Relaxed point defects in BiNbCe2Ba4O12 (R-3)

Each is one defect in a periodic cell, named by the atoms that it adds and removes. Nearby atoms may have rearranged, and its site needn't be the most stable one. Unless it was free, the lattice is the bulk crystal's, which may come from another functional.

Ce in place of one Ba atom (Ba11Bi3Ce7Nb3O36, charge +1, atomic moments summing to 0.9 μB), loosely relaxed in r2SCAN:
60
Lattice="-3.0893 -1.7836 -9.994 -9.2678 -5.3508 0 -9.2678 5.3508 0" pbc="T T T"
Bi -12.397 3.54 -9.984
O -10.898 -5.796 -8.695
O -15.039 -3.707 -8.716
Ba -12.366 -3.57 -8.711
O -17.262 -1.259 -8.671
O -11.16 -1.187 -8.729
Ba -9.264 1.765 -8.72
O -8.461 -3.639 -8.615
O -5.055 -1.549 -8.584
O -7.924 -0.527 -8.621
O -14.271 -0.185 -8.577
O -11.921 1.752 -8.645
Ce -6.174 -3.563 -8.164
Ce -18.497 -0.002 -7.422
Ce -12.371 0.025 -7.44
Ce -6.194 -0.024 -7.435
O -16.573 0.654 -6.264
O -13.614 -4.677 -6.199
O -10.759 -4.068 -6.207
O -6.58 -2.011 -6.247
O -12.709 -1.923 -6.212
Ba -15.457 -1.833 -6.249
Ba -9.297 -1.74 -6.247
O -13.884 1.352 -6.229
Ba -12.304 3.584 -6.235
O -18.791 -1.891 -6.112
O -10.546 0.714 -6.148
O -7.687 1.209 -6.139
Nb -12.348 -3.567 -5.021
Nb -9.269 1.779 -4.99
Nb -6.175 -3.561 -4.896
O -7.806 -3.06 -3.933
O -13.93 -2.998 -3.887
O -11.093 -2.46 -3.905
O -4.926 -2.423 -3.916
O -15.111 0.137 -3.887
O -8.973 0.127 -3.868
O -2.77 0.129 -3.928
O -10.858 2.364 -3.888
O -7.972 2.834 -3.824
Ba -18.565 -0.049 -3.686
Ba -12.316 0.005 -3.692
Ba -6.178 0.037 -3.69
Ce -9.273 -1.791 -2.552
Ce -15.437 -1.79 -2.536
Ce -3.085 -1.772 -2.518
O -4.455 -0.499 -1.457
O -12.772 1.74 -1.479
O -10.561 4.134 -1.459
O -9.686 -3.533 -1.373
O -7.519 -1.275 -1.425
O -10.573 -0.55 -1.37
Ba -12.382 -3.533 -1.254
O -13.727 -1.165 -1.35
O -16.814 -0.604 -1.335
Ba -9.225 1.796 -1.251
O -6.478 1.783 -1.316
Ba -15.445 1.744 -1.151
Bi -6.129 -0.032 0
Bi -12.359 0.055 0

Ce in place of one Nb atom (Ba12Bi3Ce7Nb2O36, charge -1), relaxed in r2SCAN:
60
Lattice="-3.0893 -1.7836 -9.994 -9.2678 -5.3508 0 -9.2678 5.3508 0" pbc="T T T"
Bi -15.449 -1.779 -9.992
Bi -12.357 3.566 -9.993
Ba -6.202 -3.565 -8.806
O -17.319 -1.198 -8.788
O -11.917 1.674 -8.758
Ba -9.261 1.787 -8.756
Ba -12.368 -3.587 -8.724
O -7.894 -0.479 -8.692
O -11.011 -5.885 -8.605
O -15.039 -3.583 -8.609
O -8.889 -3.595 -8.619
O -11.068 -1.269 -8.639
O -4.862 -1.261 -8.599
O -14.127 -0.523 -8.562
Ce -18.536 -0.02 -7.428
Ce -12.344 0.009 -7.445
Ce -6.196 0.003 -7.435
Ba -15.395 -1.85 -6.271
Ba -9.344 -1.783 -6.279
Ba -3.047 -1.715 -6.28
O -18.874 -1.943 -6.172
O -6.673 -1.761 -6.19
O -16.741 0.451 -6.229
O -10.485 0.668 -6.182
O -13.602 1.312 -6.163
O -13.622 -4.651 -6.131
O -10.776 -4.139 -6.098
O -12.643 -1.921 -6.113
O -7.665 1.276 -6.14
Nb -12.361 -3.564 -4.977
Ce -6.18 -3.568 -4.997
Nb -9.266 1.779 -5.014
O -13.964 -3.064 -3.852
O -8.985 0.135 -3.88
O -10.85 2.354 -3.892
O -8.004 2.865 -3.863
O -8.028 -3.095 -3.836
O -11.143 -2.452 -3.81
O -4.88 -2.235 -3.772
O -14.956 -0.03 -3.811
O -2.751 0.158 -3.82
Ba -18.58 -0.07 -3.709
Ba -12.283 -0.002 -3.713
Ba -6.232 0.063 -3.721
Ce -15.43 -1.79 -2.557
Ce -3.09 -1.765 -2.564
Ce -9.284 -1.795 -2.548
O -7.499 -1.263 -1.433
O -16.764 -0.523 -1.396
O -12.739 1.809 -1.377
O -6.589 1.798 -1.383
O -10.614 4.101 -1.388
O -13.73 -1.306 -1.306
O -10.557 -0.519 -1.349
Ba -9.259 1.801 -1.265
Ba -12.366 -3.573 -1.235
O -9.707 -3.465 -1.24
O -4.311 -0.587 -1.208
Ba -15.426 1.781 -1.181
Bi -6.177 -0.005 -0.001

Ce in place of one Bi atom (Ba12Bi2Ce7Nb3O36, charge +1), loosely relaxed in r2SCAN:
60
Lattice="-3.0893 -1.7836 -9.994 -9.2678 -5.3508 0 -9.2678 5.3508 0" pbc="T T T"
Bi -15.449 -1.785 -9.99
O -11.032 -5.92 -8.655
Ba -6.211 -3.585 -8.714
Ba -12.35 -3.546 -8.715
O -4.826 -1.236 -8.681
O -11.979 1.8 -8.67
Ba -9.246 1.76 -8.715
O -15.07 -3.612 -8.624
O -8.925 -3.615 -8.642
O -17.233 -1.199 -8.644
O -11.041 -1.173 -8.641
O -7.868 -0.571 -8.61
O -14.06 -0.548 -8.609
Ce -9.281 -5.356 -7.434
Ce -12.356 0.015 -7.426
Ce -6.165 -0.004 -7.429
Ba -15.449 -1.779 -6.282
Ba -9.273 -1.781 -6.287
O -16.712 0.699 -6.153
O -10.537 0.707 -6.154
Ba -12.35 3.565 -6.236
O -13.616 -4.672 -6.144
O -10.769 -4.128 -6.137
O -18.846 -1.91 -6.141
O -12.658 -1.929 -6.144
O -6.478 -1.919 -6.145
O -13.857 1.229 -6.132
O -7.687 1.234 -6.133
Nb -12.363 -3.564 -4.998
Nb -6.179 -3.567 -4.999
Nb -9.262 1.782 -4.998
O -13.938 -3.017 -3.86
O -7.767 -3.01 -3.866
O -15.146 0.137 -3.851
O -8.969 0.146 -3.852
O -2.776 0.129 -3.853
O -10.856 2.348 -3.858
Ba -9.274 -5.347 -3.757
O -11.088 -2.487 -3.84
O -4.914 -2.48 -3.845
O -8.009 2.89 -3.85
Ba -12.352 -0.001 -3.716
Ba -6.178 -0.002 -3.715
Ce -15.461 -1.779 -2.569
Ce -9.268 -1.797 -2.569
Ce -3.077 -1.776 -2.566
O -13.758 -1.214 -1.385
O -7.565 -1.234 -1.388
O -10.586 -0.612 -1.353
O -4.395 -0.584 -1.356
O -12.7 1.832 -1.358
O -6.556 1.836 -1.366
O -9.647 -3.582 -1.33
Ba -12.376 -3.546 -1.292
Ba -6.152 -3.55 -1.282
O -16.799 -0.547 -1.317
Ba -9.271 1.758 -1.291
O -10.595 4.135 -1.338
Ce -9.267 -5.348 -0.004
Bi -6.18 0.003 -0.007

Nb in place of one Ba atom (Ba11Bi3Ce6Nb4O36, charge +3), loosely relaxed in r2SCAN:
60
Lattice="-3.0893 -1.7836 -9.994 -9.2678 -5.3508 0 -9.2678 5.3508 0" pbc="T T T"
O -15.059 -3.934 -8.862
O -11.324 -1.099 -8.853
O -10.767 -5.676 -8.784
Ba -12.386 -3.562 -8.726
O -17.271 -1.271 -8.72
Ba -9.261 1.772 -8.734
O -7.929 -3.646 -8.582
O -5.358 -2.02 -8.578
O -14.506 0.298 -8.585
O -11.881 1.812 -8.593
O -8.043 -0.541 -8.516
Nb -15.445 1.775 -7.826
Ce -6.249 -0.096 -7.478
Ce -18.426 -0.012 -7.456
Ce -12.403 0.086 -7.487
O -13.657 -4.668 -6.258
O -10.765 -4.081 -6.262
O -12.71 -1.902 -6.283
O -16.494 0.654 -6.26
O -6.594 -2.093 -6.245
Ba -15.464 -1.881 -6.155
Ba -9.314 -1.713 -6.201
O -13.937 1.393 -6.232
Ba -12.263 3.582 -6.157
O -18.7 -1.853 -6.115
O -10.578 0.763 -6.145
O -7.689 1.179 -6.139
Nb -12.342 -3.57 -5.064
Nb -9.27 1.774 -5.001
Nb -15.432 1.786 -4.782
O -11.085 -2.49 -3.954
O -2.828 0.135 -3.954
O -7.805 -3.037 -3.93
O -13.928 -2.926 -3.893
O -4.896 -2.445 -3.869
O -9.015 0.146 -3.872
O -10.831 2.445 -3.893
O -15.156 0.123 -3.814
O -7.898 2.807 -3.791
Ba -18.579 -0.063 -3.707
Ba -12.291 -0.004 -3.706
Ba -6.167 0.061 -3.713
Ce -15.437 -1.809 -2.486
Ce -9.273 -1.789 -2.536
Ce -12.334 3.579 -2.432
O -7.522 -1.209 -1.45
O -4.505 -0.481 -1.494
O -12.721 1.668 -1.513
O -10.499 4.184 -1.495
O -9.622 -3.58 -1.423
Ba -12.368 -3.492 -1.358
O -10.66 -0.597 -1.423
O -13.746 -1.083 -1.292
Ba -9.2 1.77 -1.319
O -16.87 -0.667 -1.249
O -6.383 1.746 -1.244
Ba -15.449 1.706 -1.142
Bi -6.108 -0.047 -0.009
Bi -12.365 0.068 -0.016
Bi -9.322 5.305 -0.002

Nb in place of one Ce atom (Ba12Bi3Ce5Nb4O36, charge +1), relaxed in r2SCAN:
60
Lattice="-3.0893 -1.7836 -9.994 -9.2678 -5.3508 0 -9.2678 5.3508 0" pbc="T T T"
Bi -12.346 -7.123 -9.988
Bi -15.452 -1.802 -9.985
Bi -9.281 -1.772 -9.971
O -11.011 -5.944 -8.69
Ba -12.385 -3.573 -8.742
O -15.149 -3.532 -8.676
O -10.96 -1.258 -8.66
O -4.93 -1.165 -8.711
O -12.002 1.681 -8.677
Ba -9.274 1.802 -8.717
O -8.881 -3.589 -8.592
O -17.208 -1.166 -8.607
O -14.051 -0.614 -8.573
Ba -15.427 1.763 -8.601
O -7.944 -0.537 -8.522
Ce -9.288 -5.347 -7.422
Ce -12.326 -0.024 -7.423
Ce -6.193 0.017 -7.426
Ba -15.433 -1.767 -6.27
Ba -9.251 -1.79 -6.27
O -13.643 -4.617 -6.204
O -18.832 -1.911 -6.17
Ba -3.103 -1.781 -6.213
O -13.865 1.202 -6.172
O -10.764 -4.159 -6.113
O -12.627 -1.941 -6.09
O -6.432 -1.9 -6.124
O -16.688 0.735 -6.094
O -10.555 0.696 -6.122
O -7.703 1.252 -6.069
Nb -12.376 -3.602 -4.979
Nb -15.398 1.781 -4.972
Nb -9.285 1.824 -4.976
O -4.705 -2.452 -3.916
O -2.866 -0.028 -3.94
O -10.967 2.489 -3.932
O -13.947 -3.082 -3.834
O -7.635 -2.93 -3.788
O -11.084 -2.606 -3.783
O -15.061 0.183 -3.806
O -9.075 0.205 -3.778
O -8.073 2.923 -3.803
Ba -9.343 -5.338 -3.718
Ba -6.145 -0.069 -3.716
Ba -12.307 0.054 -3.721
Nb -12.356 3.565 -2.613
Ce -15.449 -1.785 -2.541
Ce -9.262 -1.777 -2.527
O -10.792 4.149 -1.667
O -4.343 -0.711 -1.646
O -12.63 1.95 -1.626
O -13.724 -1.288 -1.352
Ba -12.341 -3.63 -1.302
O -9.622 -3.518 -1.317
Ba -6.133 -3.533 -1.296
O -7.576 -1.236 -1.298
O -10.57 -0.61 -1.278
O -16.736 -0.539 -1.341
Ba -9.322 1.822 -1.297
O -6.612 1.835 -1.328

Nb in place of one Bi atom (Ba12Bi2Ce6Nb4O36, charge +2), loosely relaxed in r2SCAN:
60
Lattice="-3.0893 -1.7836 -9.994 -9.2678 -5.3508 0 -9.2678 5.3508 0" pbc="T T T"
Bi -15.447 -1.785 -9.978
O -11.065 -6.112 -8.794
O -4.635 -1.173 -8.807
O -12.13 1.926 -8.8
O -8.984 -3.66 -8.683
Ba -12.318 -3.605 -8.738
Ba -6.175 -3.532 -8.749
O -11.048 -1.104 -8.666
Ba -9.317 1.782 -8.741
O -15.049 -3.611 -8.619
O -17.234 -1.209 -8.648
O -7.804 -0.587 -8.65
O -14.074 -0.542 -8.604
Ce -12.374 0.038 -7.452
Ce -6.138 -0.006 -7.454
Ce -18.557 -0.029 -7.449
Ba -15.445 -1.766 -6.266
Ba -9.272 -1.788 -6.287
Ba -12.346 3.566 -6.263
O -10.808 -4.175 -6.186
O -6.416 -1.925 -6.182
O -16.736 0.718 -6.154
O -10.582 0.781 -6.182
O -13.637 -4.661 -6.138
O -18.83 -1.9 -6.146
O -12.596 -1.899 -6.115
O -13.855 1.183 -6.108
O -7.687 1.205 -6.129
Nb -12.375 -3.555 -4.998
Nb -6.179 -3.567 -4.999
Nb -9.25 1.772 -5
O -13.938 -2.985 -3.866
O -7.771 -2.966 -3.889
O -9.029 0.117 -3.881
O -7.988 2.879 -3.857
O -11.043 -2.563 -3.815
O -4.89 -2.502 -3.841
O -15.209 0.142 -3.815
O -2.793 0.12 -3.848
O -10.816 2.393 -3.809
Ba -9.281 -5.348 -3.732
Ba -12.351 0.005 -3.713
Ba -6.177 -0.016 -3.735
Ce -3.067 -1.752 -2.553
Ce -15.487 -1.776 -2.542
Ce -9.251 -1.821 -2.547
O -7.552 -1.242 -1.393
O -4.392 -0.574 -1.351
O -6.575 1.829 -1.376
Ba -12.31 -3.563 -1.266
O -13.822 -1.195 -1.347
O -10.576 -0.679 -1.33
Ba -9.304 1.823 -1.263
O -12.641 1.879 -1.315
O -9.499 -3.709 -1.193
O -16.991 -0.612 -1.187
Ba -15.454 1.746 -1.247
O -10.562 4.327 -1.196
Nb -9.268 -5.349 -0.002
Bi -6.18 0.002 -0.021

Bi in place of one O atom (Ba12Bi4Ce6Nb3O35, charge +1), loosely relaxed in r2SCAN:
60
Lattice="-3.0893 -1.7836 -9.994 -9.2678 -5.3508 0 -9.2678 5.3508 0" pbc="T T T"
Bi -9.28 -1.995 -9.89
Bi -21.517 -1.733 -9.915
O -17.936 -1.708 -9.504
O -8.455 -4.162 -9.245
Ba -12.622 -3.485 -8.987
O -15.36 -3.646 -8.754
O -11.281 -1.068 -8.819
O -4.762 -1.009 -8.734
O -12.245 1.725 -8.652
Ba -15.22 1.885 -8.723
Ba -9.409 1.36 -8.599
O -7.794 -0.857 -8.495
O -14.275 -0.716 -8.336
O -11.04 -5.498 -8.054
Ce -18.042 -0.375 -7.905
Ce -12.457 -0.081 -7.35
Ce -6.105 0.025 -7.385
Bi -10.587 -4.027 -6.476
O -18.443 -2.123 -6.435
O -16.462 0.719 -6.362
Ba -3.081 -1.753 -6.243
O -13.676 -4.475 -6.144
Ba -15.492 -1.887 -6.079
O -6.212 -1.86 -6.087
O -10.576 0.758 -6.112
Ba -8.912 -1.392 -6.031
O -7.659 0.985 -5.987
O -13.728 1.293 -6.037
O -12.923 -1.654 -5.693
Nb -15.413 1.714 -5.062
Nb -9.253 1.88 -4.969
Nb -12.65 -3.415 -4.764
O -7.739 -2.906 -3.969
O -11.008 -2.55 -3.984
O -10.801 2.735 -4.042
O -14.351 -3.119 -3.855
O -15.224 0.136 -3.852
O -4.808 -2.543 -3.751
Ba -12.303 0.201 -3.756
O -9.146 0.225 -3.764
O -7.985 2.866 -3.825
Ba -6.233 -0.123 -3.622
Ba -18.55 -0.015 -3.559
O -2.991 0.329 -3.624
Ce -9.344 -1.771 -2.577
Ce -3.098 -1.684 -2.516
Ce -15.423 -1.796 -2.404
O -13.428 -1.257 -1.729
Ba -6.166 -3.539 -1.535
O -16.969 -0.697 -1.517
O -7.603 -1.197 -1.434
O -12.404 1.853 -1.449
O -9.6 -3.496 -1.34
O -4.537 -0.587 -1.332
O -10.603 -0.604 -1.215
Ba -9.257 1.816 -1.172
O -10.64 4.373 -1.185
Ba -12.385 -3.666 -1.061
O -6.405 1.789 -1.115
Bi -12.487 -0.028 -0.106

Bi in place of one O atom (Ba12Bi4Ce6Nb3O35, charge +3), loosely relaxed in r2SCAN:
60
Lattice="-3.0893 -1.7836 -9.994 -9.2678 -5.3508 0 -9.2678 5.3508 0" pbc="T T T"
Bi -9.315 -1.841 -9.985
Bi -10.531 -4.986 -9.079
O -18.083 -0.88 -9.011
O -4.945 -1.004 -8.899
Ba -6.161 -3.519 -8.796
O -11.109 -1.008 -8.836
Ba -9.298 1.746 -8.73
Ba -12.94 -3.121 -8.583
O -7.978 -0.66 -8.602
O -14.036 -0.645 -8.582
O -15.551 -3.479 -8.489
O -12.178 1.912 -8.543
O -9.039 -3.604 -8.131
Ce -6.251 -0.056 -7.452
Ce -12.349 0.081 -7.411
Ce -18.162 -0.014 -6.799
O -16.141 0.513 -6.465
O -6.337 -2.066 -6.35
O -18.515 -2.073 -6.314
O -13.584 -4.562 -6.209
O -12.45 -1.973 -6.168
Ba -9.309 -1.721 -6.211
Ba -3.038 -1.742 -6.201
O -10.468 0.758 -6.221
Ba -15.317 -2.011 -6.068
O -7.632 0.896 -5.889
O -13.558 1.221 -5.931
O -10.635 -4.408 -5.735
Nb -15.338 1.774 -5.098
Nb -12.304 -3.586 -4.956
Nb -9.253 1.708 -4.948
O -7.772 -3.116 -4.134
O -10.779 2.652 -4.018
O -13.92 -2.943 -3.9
O -4.886 -2.451 -3.905
O -15.194 0.088 -3.908
O -7.918 2.774 -3.851
O -11.092 -2.447 -3.811
Ba -12.308 -0.029 -3.753
Ba -6.145 0.019 -3.712
O -9.327 0.183 -3.714
O -2.974 0.191 -3.662
Ba -18.58 -0.11 -3.471
Ce -3.052 -1.749 -2.562
Ce -15.45 -1.837 -2.542
Ce -9.329 -1.839 -2.514
Ba -15.228 1.687 -1.793
O -7.543 -1.113 -1.742
O -12.464 1.707 -1.588
O -9.693 -3.699 -1.531
O -13.753 -1.111 -1.436
Ba -12.442 -3.547 -1.251
O -16.867 -0.753 -1.346
O -6.321 1.701 -1.309
O -4.351 -0.815 -1.164
Ba -9.272 1.691 -1.215
O -10.566 4.128 -1.196
O -10.78 -0.753 -1.059
Bi -0.062 -0.015 -0.005
Bi -12.532 0.093 -0.018

Bi in place of one O atom (Ba12Bi4Ce6Nb3O35, charge +5), loosely relaxed in r2SCAN:
60
Lattice="-3.0893 -1.7836 -9.994 -9.2678 -5.3508 0 -9.2678 5.3508 0" pbc="T T T"
Bi -10.704 -5.346 -9.923
Bi -3.474 -1.995 -9.851
Bi -9.307 -1.801 -9.895
O -17.977 -0.784 -9.161
O -5.251 -1.372 -8.883
O -12.091 1.583 -8.836
O -15.403 -3.668 -8.671
O -11.1 -1.166 -8.689
Ba -15.636 1.606 -8.7
Ba -9.283 1.774 -8.686
O -8.103 -0.625 -8.529
O -9.152 -3.462 -8.366
Ba -12.71 -3.273 -8.443
O -14.083 -0.857 -8.43
Ce -6.309 -0.072 -7.437
Ce -12.377 0.014 -7.39
Ce -9.211 -5.271 -7.189
O -18.608 -1.957 -6.308
O -6.582 -1.971 -6.271
O -13.878 1.309 -6.293
Ba -9.37 -1.74 -6.21
O -16.633 0.622 -6.238
O -13.703 -4.622 -6.117
O -10.93 -4.399 -6.124
Ba -15.426 -1.861 -6.092
O -10.543 0.789 -6.126
Ba -12.328 3.556 -6.095
O -12.503 -1.922 -6.031
O -7.652 1.081 -5.966
Nb -6.144 -3.518 -5.117
Nb -12.429 -3.593 -4.919
Nb -9.229 1.792 -4.948
O -4.786 -2.405 -4.09
O -15.121 0.141 -3.985
O -10.816 2.598 -4.03
O -13.978 -2.981 -3.851
O -7.713 -2.932 -3.942
O -10.97 -2.576 -3.801
Ba -12.166 -0.063 -3.782
O -7.963 2.905 -3.802
Ba -6.179 0.022 -3.743
O -9.104 0.196 -3.673
O -2.83 0.214 -3.692
Ba -9.206 -5.272 -3.631
Ce -2.947 -1.702 -2.564
Ce -9.275 -1.869 -2.525
Ce -15.472 -1.676 -2.506
Ba -14.657 1.711 -1.911
O -13.641 -1.044 -1.624
O -12.077 1.773 -1.461
O -10.345 4.149 -1.501
O -9.641 -3.559 -1.219
Ba -12.467 -3.527 -1.232
O -7.364 -1.887 -1.213
O -4.297 -0.837 -1.178
O -16.638 0.055 -1.23
Ba -9.277 1.694 -1.202
O -6.422 2.028 -1.231
O -10.593 -0.775 -1.092
Bi -12.35 -0.021 -0.025

Bi in place of one O atom (Ba12Bi4Ce6Nb3O35, charge -1), loosely relaxed in r2SCAN:
60
Lattice="-3.0893 -1.7836 -9.994 -9.2678 -5.3508 0 -9.2678 5.3508 0" pbc="T T T"
Bi -9.271 -1.946 -9.973
Bi -15.432 -1.78 -9.966
Bi -12.315 3.547 -9.966
O -8.339 -4.145 -9.29
Ba -12.352 -3.658 -9.293
O -19.715 -0.892 -9.093
O -14.899 -3.732 -8.991
O -11.334 -1.104 -8.892
O -7.667 -0.715 -8.678
Ba -9.409 1.591 -8.748
Ba -5.911 -3.402 -8.626
O -12.162 1.706 -8.64
O -14.232 -0.586 -8.362
O -16.952 -1.887 -8.334
O -4.458 -0.927 -8.336
Ce -18.12 -0.22 -7.818
Ce -12.4 -0.138 -7.356
Ce -6.049 0.173 -7.438
Bi -10.735 -3.823 -6.517
O -16.504 0.789 -6.38
O -6.224 -1.836 -6.166
Ba -3.083 -1.711 -6.166
Ba -8.806 -1.375 -6.248
O -10.583 0.752 -6.178
O -7.806 1.165 -6.228
O -18.78 -1.876 -6.101
Ba -15.554 -1.82 -6.092
O -13.73 1.29 -6.051
O -14.07 -4.342 -5.807
O -13.048 -1.638 -5.576
Nb -15.405 1.768 -5.068
Nb -9.328 1.864 -5.03
Nb -12.638 -3.356 -4.697
O -7.774 -2.909 -4.046
O -15.275 0.141 -3.881
O -9.068 0.091 -3.934
O -10.826 2.455 -3.854
O -7.947 2.737 -3.851
O -4.903 -2.501 -3.817
O -2.812 0.149 -3.84
Ba -18.575 -0.064 -3.715
Ba -6.277 -0.074 -3.684
Ba -12.397 0.176 -3.659
O -14.126 -3.243 -3.377
O -11.499 -2.364 -3.416
Ce -9.376 -1.785 -2.715
Ce -15.505 -1.846 -2.455
Ce -3.173 -1.708 -2.525
O -9.574 -3.555 -1.512
O -7.591 -1.247 -1.467
O -17.046 -0.769 -1.499
O -4.636 -0.447 -1.491
Ba -15.491 1.737 -1.502
O -12.708 1.81 -1.507
O -10.504 -0.537 -1.35
Ba -12.426 -3.573 -1.178
O -13.898 -1.122 -1.244
Ba -9.297 1.823 -1.213
O -10.847 4.193 -1.185
O -6.587 1.788 -1.087

Bi in place of one O atom (Ba12Bi4Ce6Nb3O35, charge +4, atomic moments summing to 0.8 μB), loosely relaxed in r2SCAN:
60
Lattice="-3.0893 -1.7836 -9.994 -9.2678 -5.3508 0 -9.2678 5.3508 0" pbc="T T T"
Bi -9.235 -1.718 -9.989
Bi -12.366 3.541 -9.983
Bi -10.577 -4.696 -9.48
O -18.43 -0.897 -9.108
Ba -6.124 -3.505 -8.776
O -4.895 -0.997 -8.828
O -11.064 -1.114 -8.714
Ba -9.282 1.767 -8.732
O -14.027 -0.634 -8.626
O -7.939 -0.59 -8.613
O -12.081 1.844 -8.594
O -15.578 -3.444 -8.466
O -9.004 -3.6 -8.425
Ba -13.002 -3.125 -8.438
Ce -6.236 -0.035 -7.418
Ce -12.339 0.061 -7.405
Ce -18.333 -0.054 -6.999
O -18.569 -2.103 -6.352
O -6.426 -2.058 -6.357
O -16.386 0.558 -6.397
Ba -9.318 -1.772 -6.281
O -13.62 -4.601 -6.158
Ba -12.335 3.574 -6.185
Ba -15.378 -1.941 -6.051
O -12.544 -1.932 -6.09
O -10.512 0.686 -6.088
O -13.684 1.25 -6.087
O -10.744 -4.371 -6.008
O -7.647 0.896 -5.878
Nb -15.377 1.789 -5.118
Nb -12.352 -3.593 -4.942
Nb -9.232 1.709 -4.931
O -7.716 -3.009 -4.031
O -4.835 -2.466 -3.964
O -15.162 0.071 -3.993
O -10.766 2.625 -3.998
O -13.92 -3.035 -3.854
O -11.016 -2.488 -3.857
O -7.918 2.876 -3.942
Ba -12.278 -0.021 -3.797
Ba -6.191 -0.054 -3.67
O -2.817 0.192 -3.712
O -9.152 0.222 -3.588
Ba -18.528 -0.045 -3.547
Ce -15.468 -1.849 -2.568
Ce -3.013 -1.732 -2.566
Ce -9.317 -1.832 -2.543
Ba -15.057 1.519 -1.881
O -12.362 1.712 -1.589
O -9.598 -3.624 -1.49
O -13.76 -1.119 -1.454
O -7.479 -1.495 -1.366
O -16.889 -0.714 -1.431
O -6.508 1.713 -1.408
Ba -12.358 -3.528 -1.235
O -4.327 -0.738 -1.229
Ba -9.327 1.735 -1.161
O -10.559 4.191 -1.198
O -10.782 -0.804 -1.047
Bi -12.493 0.068 -0.031

Bi in place of one Ba atom (Ba11Bi4Ce6Nb3O36, charge +3), loosely relaxed in r2SCAN:
60
Lattice="-3.0893 -1.7836 -9.994 -9.2678 -5.3508 0 -9.2678 5.3508 0" pbc="T T T"
Ba -6.253 -3.609 -8.776
Ba -12.361 -3.478 -8.75
O -9.141 -3.52 -8.773
O -10.813 -1.018 -8.766
O -7.816 -0.823 -8.774
O -15.129 -3.773 -8.744
O -17.323 -1.07 -8.739
O -13.878 -0.503 -8.734
Ba -9.177 1.732 -8.723
O -11.253 -5.932 -8.3
O -4.683 -1.44 -8.278
O -11.853 2.003 -8.277
Ce -9.287 -5.332 -7.405
Ce -12.322 0.004 -7.393
Ce -6.179 -0.031 -7.389
Bi -12.343 3.565 -6.846
O -13.592 -4.64 -6.184
O -18.839 -1.949 -6.18
O -12.597 -1.916 -6.209
Ba -15.443 -1.787 -6.225
Ba -9.26 -1.797 -6.219
O -16.783 0.763 -6.193
O -7.709 1.182 -6.227
O -13.903 1.262 -6.178
O -10.557 0.626 -6.05
O -10.709 -4.135 -6.04
O -6.539 -1.853 -6.024
Nb -12.333 -3.598 -5.002
Nb -6.161 -3.541 -5.01
Nb -9.295 1.774 -5.001
O -13.939 -2.915 -3.917
O -11.065 -2.451 -3.85
O -15.227 0.08 -3.931
O -8.907 0.119 -3.852
O -7.9 2.816 -3.9
O -7.796 -3.02 -3.799
Ba -18.527 -0.017 -3.8
Ba -6.16 0.002 -3.756
O -4.984 -2.573 -3.73
Ba -12.366 -0.009 -3.734
O -2.867 0.24 -3.717
O -10.723 2.34 -3.745
Ce -15.428 -1.787 -2.598
Ce -9.267 -1.772 -2.578
Ce -12.373 3.55 -2.636
O -13.749 -1.134 -1.411
O -16.799 -0.65 -1.351
O -10.637 -0.587 -1.401
O -12.666 1.826 -1.379
Ba -12.406 -3.533 -1.342
Ba -6.14 -3.539 -1.347
O -4.588 -0.691 -1.261
Ba -9.261 1.736 -1.344
O -6.357 1.712 -1.255
O -10.756 4.163 -1.32
O -9.616 -3.469 -1.244
O -7.555 -1.03 -1.247
Bi -9.282 -5.349 -0.138
Bi -12.348 0.006 -0.043
Bi -6.172 -0.005 -0.013

Bi in place of one Ba atom (Ba11Bi4Ce6Nb3O36, charge +1), loosely relaxed in r2SCAN:
60
Lattice="-3.0893 -1.7836 -9.994 -9.2678 -5.3508 0 -9.2678 5.3508 0" pbc="T T T"
Ba -6.274 -3.591 -8.767
O -15.032 -3.687 -8.671
O -9.078 -3.695 -8.706
Ba -12.34 -3.47 -8.74
O -17.32 -1.209 -8.694
O -11.022 -1.003 -8.691
O -7.721 -0.678 -8.66
Ba -9.19 1.698 -8.704
O -14.026 -0.47 -8.644
O -11.269 -5.91 -8.296
O -4.695 -1.457 -8.288
O -11.838 2.005 -8.293
Ce -18.547 -0.021 -7.386
Ce -12.367 0.021 -7.37
Ce -6.15 -0.006 -7.368
Bi -12.35 3.559 -6.844
Ba -15.444 -1.774 -6.265
O -13.512 -4.717 -6.179
O -12.653 -1.945 -6.204
Ba -9.259 -1.787 -6.248
O -16.713 0.721 -6.207
O -7.702 1.247 -6.206
O -13.863 1.369 -6.175
O -9.681 3.373 -6.182
O -10.674 -4.091 -6.027
O -6.564 -1.842 -6.006
O -10.542 0.598 -6.046
Nb -12.327 -3.591 -5.002
Nb -6.174 -3.53 -5.002
Nb -9.292 1.767 -5
O -15.142 0.081 -3.966
O -13.956 -2.987 -3.93
O -11.102 -2.397 -3.86
O -8.874 0.133 -3.855
O -7.959 2.9 -3.936
O -7.822 -3.087 -3.847
Ba -18.547 -0.019 -3.782
O -5.018 -2.555 -3.71
Ba -12.361 0.014 -3.711
Ba -6.161 -0.01 -3.711
O -2.778 0.258 -3.717
O -10.742 2.287 -3.734
Ce -15.442 -1.766 -2.622
Ce -9.272 -1.787 -2.59
Ce -12.357 3.557 -2.64
O -13.724 -1.169 -1.432
O -7.575 -1.215 -1.381
O -10.597 -0.565 -1.373
O -4.415 -0.643 -1.371
O -16.786 -0.544 -1.386
O -12.685 1.833 -1.361
O -6.488 1.823 -1.404
Ba -12.426 -3.537 -1.345
O -9.712 -3.519 -1.301
Ba -9.26 1.738 -1.342
Ba -15.382 1.815 -1.326
O -10.659 4.104 -1.348
Bi -9.278 -5.347 -0.147
Bi -12.349 0.004 -0.02
Bi -6.179 -0.004 -0.029
